Relaxed crystal structures

YNi4Au (F-43m), no spin, relaxed in r2SCAN:
{"group": "F-43m", "cell": {"a": 6.913}, "sites": [["Y", "4a", 0, 0, 0], ["Au", "4c", 0.25, 0.25, 0.25], ["Ni", "16e", 0.6241, 0.6241, 0.6241]]}

CeYNi4 (F-43m), relaxed in r2SCAN:
{"group": "F-43m", "cell": {"a": 7.136}, "sites": [["Y", "4a", 0, 0, 0], ["Ce", "4c", 0.25, 0.25, 0.25], ["Ni", "16e", 0.6253, 0.6253, 0.6253]]}

CeYNi4 (F-43m), no spin, relaxed in r2SCAN:
{"group": "F-43m", "cell": {"a": 7.13}, "sites": [["Y", "4a", 0, 0, 0], ["Ce", "4c", 0.25, 0.25, 0.25], ["Ni", "16e", 0.6253, 0.6253, 0.6253]]}

Ni4GeSi (Pmc21), relaxed in r2SCAN:
{"group": "Pmc2_1", "cell": {"a": 3.737, "b": 7.106, "c": 5.023}, "sites": [["Ni", "2a", 0, 0.9521, 0.04], ["Ni", "2a", 0, 0.3173, 0.1553], ["Si", "2a", 0, 0.365, 0.7026], ["Ni", "2b", 0.5, 0.5418, 0.9518], ["Ni", "2b", 0.5, 0.1972, 0.8154], ["Ge", "2b", 0.5, 0.1358, 0.2778]]}

Ni4GaGe (Pmc21), relaxed in r2SCAN:
{"group": "Pmc2_1", "cell": {"a": 3.772, "b": 7.268, "c": 5.006}, "sites": [["Ni", "2a", 0, 0.966, 0.04], ["Ni", "2a", 0, 0.3108, 0.1553], ["Ga", "2a", 0, 0.3609, 0.6838], ["Ni", "2b", 0.5, 0.5286, 0.9263], ["Ni", "2b", 0.5, 0.1814, 0.8244], ["Ge", "2b", 0.5, 0.1454, 0.2951]]}

Ni2Ge (Pnma), no spin, relaxed in r2SCAN:
{"group": "Pnma", "cell": {"a": 5.092, "b": 3.789, "c": 7.189}, "sites": [["Ni", "4c", 0.0438, 0.25, 0.2073], ["Ni", "4c", 0.1713, 0.25, 0.5606], ["Ge", "4c", 0.7123, 0.25, 0.6133]]}

Ni4GaAs (Pmn21), relaxed in r2SCAN:
{"group": "Pmn2_1", "cell": {"a": 3.795, "b": 5.124, "c": 7.183}, "sites": [["Ni", "2a", 0, 0.7904, 0.207], ["Ni", "2a", 0, 0.9357, 0.5627], ["Ga", "2a", 0, 0.4715, 0.6129], ["Ni", "2a", 0, 0.2951, 0.2945], ["Ni", "2a", 0, 0.3983, 0.9387], ["As", "2a", 0, 0.9537, 0.8885]]}

Ni4GeSi (P21/m), no spin, relaxed in r2SCAN:
{"group": "P2_1/m", "cell": {"a": 5.029, "b": 3.733, "c": 7.107, "beta": 89.55}, "sites": [["Ni", "2e", 0.0469, 0.25, 0.2137], ["Ni", "2e", 0.1685, 0.25, 0.5576], ["Si", "2e", 0.7143, 0.25, 0.6122], ["Ni", "2e", 0.5394, 0.25, 0.3018], ["Ni", "2e", 0.672, 0.25, 0.9345], ["Ge", "2e", 0.2109, 0.25, 0.8853]]}
